Relaxed point defects in Rb2CaSe2O6 (R-3m)

Each is one defect in a periodic cell, named by the atoms that it adds and removes. Nearby atoms may have rearranged, and its site needn't be the most stable one. Unless it was free, the lattice is the bulk crystal's, which may come from another functional.

O in place of one Ca atom (Ca5O37Rb12Se12, charge -4), loosely relaxed in r2SCAN:
66
Lattice="-2.916 -8.4177 6.5886 -8.7479 1.6835 6.5886 -8.7479 -1.6835 -6.5886" pbc="T T T"
O -10.462 -2.634 -4.592
Rb -8.733 -1.657 -2.695
O -13.048 -4.111 -1.596
O -10.377 -4.103 -1.534
O -7.272 -4.016 -1.455
O -11.726 -1.78 -1.484
O -5.821 -1.744 -1.419
Se -11.738 -3.352 -0.828
Se -5.893 -3.309 -0.751
Ca -8.831 -5.007 -0.03
Ca -11.753 0.008 0.064
Se -8.684 -1.627 0.742
Se -11.763 -6.797 0.935
Se -14.475 -1.6 1.03
Se -2.862 -1.583 0.969
O -10.458 -5.772 1.411
O -8.735 -3.18 1.44
O -10.02 -0.823 1.4
O -13.143 -5.952 1.462
O -7.26 -5.94 1.49
O -3.046 -3.209 1.48
O -7.343 -0.889 1.48
O -4.315 -0.858 1.529
O -14.112 -3.169 1.682
O -13.014 -0.766 1.749
O -11.633 -8.078 1.998
O -15.626 -0.966 2.094
Rb -17.374 -3.182 2.439
Rb -11.565 -3.253 2.617
Rb -8.697 -8.497 2.681
Rb -14.618 -8.406 2.699
Rb -5.933 -3.329 2.748
Rb -14.572 -4.957 3.844
Rb -8.927 -5.136 3.872
Rb -2.903 -4.993 3.871
Rb -11.583 0.004 4.007
Rb -5.996 0.016 4.12
O -8.797 -0.455 4.446
O -4.618 -7.353 4.606
O -7.751 -2.921 4.943
O -10.338 -2.536 4.934
O -13.033 -7.585 5.102
O -16.088 -7.372 5.105
O -7.23 -7.383 5.108
O -11.825 -5.204 5.094
O -17.447 -5.078 5.082
O -5.859 -5.073 5.137
O -13.36 -2.451 5.104
O -10.348 -7.444 5.187
Se -17.581 -6.703 5.625
Se -8.823 -1.706 5.587
Se -5.741 -6.69 5.65
Se -11.76 -6.734 5.828
Ca -11.681 -3.286 6.517
O -7.113 -1.076 6.516
Ca -8.703 -8.33 6.623
Ca -6.02 -3.065 6.577
Se -14.625 -4.952 7.355
Se -8.761 -4.984 7.386
O -14.548 -6.503 8.036
O -10.181 -4.297 8.034
O -8.703 -6.532 8.106
O -13.329 -4.12 8.066
O -7.502 -4.145 8.159
Rb -11.681 -6.74 9.289
O -9.959 -5.672 11.176

O in place of one Ca atom (Ca5O37Rb12Se12, charge -3, atomic moments summing to 0.8 μB), loosely relaxed in r2SCAN:
66
Lattice="-2.916 -8.4177 6.5886 -8.7479 1.6835 6.5886 -8.7479 -1.6835 -6.5886" pbc="T T T"
O -10.463 -2.613 -4.579
Rb -8.764 -1.636 -2.661
O -10.417 -4.121 -1.512
O -13.1 -4.05 -1.546
O -7.239 -4.039 -1.454
O -11.718 -1.767 -1.464
O -5.798 -1.752 -1.439
Se -11.75 -3.335 -0.797
Se -5.859 -3.315 -0.771
Ca -8.822 -5.002 -0.021
Se -8.706 -1.631 0.764
Se -11.755 -6.789 0.937
Se -2.843 -1.57 0.968
Se -14.498 -1.568 1.128
O -13.124 -5.894 1.428
O -10.435 -5.792 1.424
O -10.044 -0.823 1.424
O -7.236 -5.916 1.493
O -8.765 -3.181 1.466
O -2.989 -3.207 1.466
O -7.358 -0.895 1.487
O -4.316 -0.882 1.522
O -14.175 -3.175 1.644
O -13.04 -0.781 1.667
O -11.679 -8.053 2.024
O -15.61 -0.979 2.227
Rb -11.59 -3.312 2.641
Rb -17.469 -3.229 2.6
Rb -14.6 -8.386 2.684
Rb -8.751 -8.429 2.696
Rb -5.833 -3.348 2.679
Rb -8.852 -5.149 3.863
Rb -14.58 -4.979 3.86
Rb -2.924 -5.01 3.903
Rb -11.597 0.046 3.976
Rb -5.921 0.056 4.042
O -8.749 -0.413 4.367
O -4.634 -7.36 4.596
O -7.622 -2.839 4.738
O -10.27 -2.57 4.945
O -13.037 -7.503 5.088
O -10.348 -7.473 5.149
O -16.116 -7.412 5.116
O -7.24 -7.383 5.119
O -11.741 -5.176 5.077
O -17.443 -5.091 5.095
O -13.312 -2.448 5.081
O -5.87 -5.071 5.155
Se -8.725 -1.717 5.412
Se -17.597 -6.715 5.634
Se -5.746 -6.698 5.649
Se -11.72 -6.709 5.807
Ca -14.617 -8.369 6.611
Ca -8.715 -8.349 6.618
Ca -11.681 -3.299 6.55
Ca -6.027 -3.121 6.582
O -7.501 -1.23 6.656
Se -14.631 -4.973 7.357
Se -8.759 -4.989 7.399
O -13.302 -4.17 8.049
O -14.593 -6.518 8.057
O -8.746 -6.542 8.104
O -10.147 -4.252 8.058
O -7.466 -4.2 8.166
Rb -11.681 -6.677 9.247
O -9.979 -5.68 11.187
